Relaxed point defects in AgBC4N4 (P-43m)

Each is one defect in a periodic cell, named by the atoms that it adds and removes. Nearby atoms may have rearranged, and its site needn't be the most stable one. Unless it was free, the lattice is the bulk crystal's, which may come from another functional.

Cd in place of one Ag atom (Ag5B6C24CdN24, atomic moments summing to 0.5 μB), loosely relaxed in r2SCAN:
60
Lattice="5.7437 -5.7437 5.7437 5.7437 -5.7437 -5.7437 5.7437 11.4875 0" pbc="T T T"
N 10.37 4.605 -4.619
N 6.926 -4.511 -4.087
C 9.705 3.932 -3.95
C 7.853 2.085 -3.912
C 9.56 -1.988 -3.817
C 7.682 -3.792 -3.578
B 8.777 3.017 -3.022
B 14.252 2.887 -2.907
B 8.645 8.509 -2.923
B 8.674 -2.825 -2.804
C 9.666 2.086 -2.094
C 7.848 3.917 -2.104
C 9.594 7.592 -2.05
C 13.341 3.84 -2.032
C 9.605 -3.72 -1.887
C 7.795 -1.866 -1.902
C 15.035 1.955 -1.891
C 7.693 9.268 -1.91
N 10.271 1.384 -1.4
N 7.151 4.54 -1.422
N 10.249 6.943 -1.354
N 12.717 -1.319 -1.287
N 4.452 1.304 -1.282
N 12.695 4.496 -1.333
N 10.264 -4.398 -1.221
N 7.108 -1.203 -1.248
N 15.532 1.269 -1.096
N 6.982 9.745 -1.125
Ag 5.769 5.67 -0.092
Ag 5.706 -0.009 0.02
Ag 11.387 0.004 -0.045
Ag 11.524 -5.718 0.095
Ag 11.485 5.742 0.077
N 12.901 -4.358 1.227
N 12.783 1.245 1.206
N 4.478 4.379 1.211
N 6.987 7.016 1.233
N 7.024 -4.441 1.318
N 4.462 -1.341 1.308
N 10.13 -1.254 1.279
N 7.003 1.301 1.299
N 10.181 -6.984 1.358
N 10.192 4.47 1.353
C 13.482 1.888 1.866
C 7.627 7.712 1.899
C 9.519 -7.702 1.979
C 7.682 -3.775 1.997
C 3.765 -1.993 1.962
C 9.491 -1.928 1.968
C 7.676 1.965 1.964
C 9.512 3.792 1.999
B 8.601 -2.853 2.898
B 8.59 2.864 2.891
C 9.523 -3.768 3.803
C 7.691 -1.953 3.829
C 9.498 1.932 3.79
C 7.662 3.766 3.801
N 10.169 1.246 4.436
N 7.034 -1.283 4.506
Cd 6.099 -5.41 5.376

Cd in place of one Ag atom (Ag11B12C48CdN48, charge +1), relaxed in r2SCAN:
120
Lattice="5.7437 11.4875 5.7437 5.7437 5.7437 -11.4875 -5.7437 11.4875 -5.7437" pbc="T T T"
C 1.952 15.278 -13.452
C 1.938 20.996 -13.466
C 3.782 13.446 -13.447
N 4.446 12.771 -12.782
N 1.273 15.954 -12.802
Cd 5.743 5.75 -11.478
Ag -0.008 11.492 -11.482
Ag 0.003 17.239 -11.457
N 4.466 10.174 -10.211
N 1.292 12.776 -10.197
N -1.295 15.936 -10.205
N 4.451 15.948 -10.195
N 1.3 18.524 -10.203
N 4.452 21.692 -10.195
C 1.962 7.697 -9.534
C 3.789 9.525 -9.533
C -3.788 13.441 -9.528
C 1.958 13.446 -9.529
C -1.961 15.271 -9.532
C 3.783 15.281 -9.526
C 1.963 19.192 -9.531
C 7.727 19.164 -9.502
C 3.785 21.024 -9.527
B 2.87 8.616 -8.616
B -2.873 14.359 -8.616
B 2.871 14.362 -8.613
B 2.873 20.106 -8.615
B 8.63 20.087 -8.589
C 3.787 7.699 -7.705
C 1.953 9.527 -7.705
C -1.963 13.443 -7.698
C 3.789 13.448 -7.701
C 1.957 15.274 -7.694
C 7.705 15.278 -7.699
C 3.789 19.192 -7.703
C 9.543 19.164 -7.664
C 1.957 21.015 -7.698
C 7.72 20.993 -7.665
C 3.813 24.956 -7.727
N 4.463 7.02 -7.055
N 7.016 10.179 -7.053
N 4.477 24.281 -7.061
N 1.28 10.192 -7.04
N -1.313 12.764 -7.022
N 4.458 12.778 -7.037
N 1.289 15.94 -7.025
N 7.054 15.955 -7.023
N 4.458 18.525 -7.036
N 10.209 18.498 -6.996
N 1.292 21.683 -7.027
N 7.046 21.659 -7.001
Ag -0.002 5.738 -5.736
Ag 0.029 11.495 -5.74
Ag 5.748 11.496 -5.734
Ag 0.013 17.245 -5.739
Ag 5.718 17.232 -5.745
N 1.296 7.031 -4.456
N -1.311 10.208 -4.469
N 4.464 10.193 -4.454
N -4.464 12.753 -4.475
N 1.291 12.78 -4.45
N 7.07 12.796 -4.486
N -1.304 15.921 -4.475
N 10.222 15.968 -4.47
N 7.055 18.507 -4.466
N 4.463 15.938 -4.45
N 1.265 18.543 -4.42
N 4.427 21.709 -4.43
C -3.788 7.706 -3.791
C 1.961 7.702 -3.788
C -1.962 9.533 -3.79
C 3.793 9.529 -3.786
C -3.797 13.421 -3.809
C 1.96 13.448 -3.784
C 7.734 13.471 -3.82
C -1.974 15.251 -3.811
C 3.792 15.271 -3.784
C 9.553 15.299 -3.808
C 1.929 19.216 -3.752
C 3.76 21.044 -3.757
B -2.873 8.617 -2.873
B 2.874 8.618 -2.873
B -2.882 14.344 -2.886
B 2.872 14.362 -2.871
B 8.632 14.379 -2.888
B 2.853 20.122 -2.845
C 1.952 3.781 -1.956
C 3.784 7.705 -1.953
C 1.959 9.537 -1.963
C -1.974 13.422 -1.976
C 3.782 13.449 -1.953
C 1.958 15.28 -1.961
C 7.719 15.302 -1.985
C 3.758 19.211 -1.919
C 1.935 21.041 -1.921
N 1.274 4.43 -1.279
N 4.449 7.035 -1.283
N 1.291 10.205 -1.295
N -1.304 12.759 -1.306
N 4.449 12.781 -1.283
N 1.291 15.949 -1.294
N 7.048 15.968 -1.317
N -1.28 18.536 -1.28
N 4.424 18.535 -1.257
N 1.268 21.709 -1.256
Ag 0.002 5.772 0.003
Ag 0.008 11.496 0.009
Ag 5.741 11.489 -0.025
Ag 0.001 17.211 0.002
N 1.301 7.028 1.293
N 4.469 10.209 1.312
N 1.316 12.756 1.314
N 7.027 12.764 1.305
N 4.481 15.91 1.315
N 1.282 18.537 1.277
C 1.964 7.702 1.959
C 3.792 9.533 1.963
C 3.813 15.246 1.988
B 2.873 8.617 2.873
C 3.789 7.706 3.79

Cd in place of one Ag atom (Ag5B6C24CdN24, charge +1), loosely relaxed in HSE06:
60
Lattice="5.7437 -5.7437 5.7437 5.7437 -5.7437 -5.7437 5.7437 11.4875 0" pbc="T T T"
Cd 5.756 -5.73 -5.738
N 7.025 -4.465 -4.486
N 10.238 4.493 -4.485
C 7.695 -3.8 -3.826
C 9.526 -1.982 -3.823
C 7.738 2.004 -3.829
C 9.568 3.826 -3.828
B 8.617 -2.881 -2.903
B 8.645 2.906 -2.908
B 2.856 -2.832 -2.846
C 9.511 -3.811 -1.996
C 7.682 -1.984 -2.005
C 9.575 2.008 -2.006
C 7.748 3.836 -2.005
C 9.565 -9.551 -1.92
C 7.732 -7.724 -1.937
C 3.764 -3.75 -1.939
C 1.938 -1.916 -1.923
N 10.231 -10.212 -1.254
N 7.048 -7.041 -1.311
N 10.17 -4.475 -1.325
N 4.446 -4.436 -1.313
N 1.274 -1.251 -1.258
N 7.011 -1.323 -1.342
N 12.825 -1.265 -1.289
N 4.414 1.276 -1.305
N 10.24 1.348 -1.338
N 7.086 4.5 -1.337
Ag 11.504 -5.712 -0.007
Ag 5.765 0.001 -0.026
Ag 11.472 0.015 -0.018
Ag 5.749 5.728 -0.02
Ag 11.485 5.744 0.009
N 10.19 -7.018 1.319
N 7.035 -4.441 1.303
N 12.808 -4.405 1.261
N 4.448 -1.321 1.293
N 10.202 -1.263 1.294
N 7.031 1.277 1.298
N 12.792 1.34 1.295
N 4.457 4.429 1.269
N 10.189 4.448 1.301
N 7.061 7.039 1.311
C 7.711 -3.764 1.944
C 9.515 3.774 1.949
C 9.511 -7.656 1.996
C 3.815 -1.991 1.984
C 9.538 -1.935 1.952
C 7.691 1.946 1.962
C 13.428 2.011 1.982
C 7.736 7.675 1.994
B 2.901 -2.894 2.899
B 8.628 -2.852 2.853
B 8.602 2.863 2.863
C 9.524 -3.78 3.765
C 7.706 -1.962 3.779
C 9.53 1.974 3.783
C 7.709 3.79 3.778
N 7.027 -1.331 4.463
N 10.217 1.347 4.462

Cd in place of one Ag atom (Ag5B6C24CdN24, atomic moments summing to 0.5 μB), loosely relaxed in HSE06:
60
Lattice="5.7437 -5.7437 5.7437 5.7437 -5.7437 -5.7437 5.7437 11.4875 0" pbc="T T T"
N 10.377 4.615 -4.63
N 6.928 -4.514 -4.071
C 9.714 3.946 -3.964
C 7.875 2.105 -3.925
C 9.552 -1.999 -3.814
C 7.678 -3.798 -3.562
B 8.8 3.037 -3.044
B 14.256 2.875 -2.902
B 8.639 8.515 -2.917
B 8.67 -2.834 -2.805
C 9.681 2.11 -2.115
C 7.872 3.931 -2.127
C 13.346 3.826 -2.033
C 9.582 7.597 -2.049
C 9.603 -3.718 -1.89
C 7.798 -1.869 -1.911
C 15.023 1.943 -1.89
C 7.682 9.256 -1.907
N 10.278 1.409 -1.422
N 7.175 4.544 -1.444
N 10.239 6.95 -1.359
N 12.72 -1.326 -1.289
N 7.119 -1.205 -1.26
N 4.449 1.306 -1.289
N 12.704 4.484 -1.34
N 10.262 -4.39 -1.227
N 15.523 1.258 -1.105
N 6.974 9.736 -1.129
Ag 11.384 0.018 -0.053
Ag 5.769 5.653 -0.089
Ag 5.704 -0.014 0.024
Ag 11.525 -5.714 0.112
Ag 11.484 5.741 0.07
N 12.925 -4.338 1.222
N 12.789 1.257 1.212
N 4.467 4.359 1.212
N 6.988 7.015 1.244
N 7.029 -4.432 1.321
N 4.457 -1.358 1.317
N 10.12 -1.256 1.29
N 7.005 1.308 1.306
N 10.173 -6.984 1.375
N 10.186 4.464 1.364
C 13.484 1.895 1.873
C 7.626 7.707 1.908
C 9.513 -7.703 1.988
C 7.684 -3.768 1.997
C 3.759 -2.005 1.966
C 9.484 -1.928 1.977
C 7.678 1.968 1.967
C 9.509 3.789 2.006
B 8.597 -2.853 2.903
B 8.587 2.864 2.894
C 9.522 -3.767 3.8
C 7.689 -1.954 3.832
C 9.494 1.933 3.789
C 7.663 3.762 3.804
N 10.161 1.248 4.432
N 7.034 -1.287 4.506
Cd 6.073 -5.437 5.409

Cd in place of one Ag atom (Ag5B6C24CdN24, charge -1), loosely relaxed in HSE06:
60
Lattice="5.7437 -5.7437 5.7437 5.7437 -5.7437 -5.7437 5.7437 11.4875 0" pbc="T T T"
N 10.162 4.46 -4.473
N 6.907 -4.573 -3.798
C 9.503 3.804 -3.787
C 9.464 -2.004 -3.68
C 7.715 1.934 -3.713
C 7.641 -3.839 -3.29
B 8.615 2.903 -2.852
B 8.647 -2.838 -2.616
C 14.964 1.881 -2.091
C 13.303 3.794 -2.055
C 9.552 7.581 -2.018
C 9.529 2.01 -1.925
C 7.687 3.794 -1.936
C 9.649 -3.671 -1.732
C 7.823 -1.847 -1.711
N 12.73 -1.331 -1.376
N 15.484 1.118 -1.397
N 4.686 1.449 -1.419
N 10.186 1.338 -1.261
N 7.014 4.44 -1.263
N 12.68 4.405 -1.304
N 10.164 6.96 -1.268
N 10.355 -4.322 -1.098
N 7.18 -1.146 -1.063
Ag 11.467 -0.04 -0.084
Ag 5.819 -5.687 0.031
Ag 5.602 5.64 0.003
Ag 11.575 -5.842 0.056
Ag 5.647 0.082 0.067
N 7.176 -4.312 1.115
N 6.866 7.096 1.146
N 10.241 -7.162 1.237
N 12.856 1.143 1.176
N 10.242 -1.306 1.253
N 4.363 -1.237 1.288
N 7.04 1.418 1.257
N 4.338 4.374 1.326
N 12.816 -4.533 1.407
N 10.301 4.511 1.368
C 13.55 1.789 1.826
C 7.519 7.793 1.788
C 9.57 -7.826 1.897
C 7.748 -3.737 1.936
C 3.67 -1.923 1.9
C 9.57 -1.949 1.932
C 7.75 2.05 1.905
C 9.618 3.832 1.998
B 8.442 8.644 2.74
B 14.402 2.714 2.772
B 8.646 -2.842 2.87
B 8.673 2.909 2.851
C 7.766 -1.869 3.742
C 9.523 1.934 3.745
C 13.387 3.505 3.677
C 7.728 3.79 3.747
C 9.594 -3.727 3.764
N 7.202 -1.025 4.294
N 10.128 1.189 4.38
N 12.624 4.032 4.366
Cd 6.72 -4.728 4.885
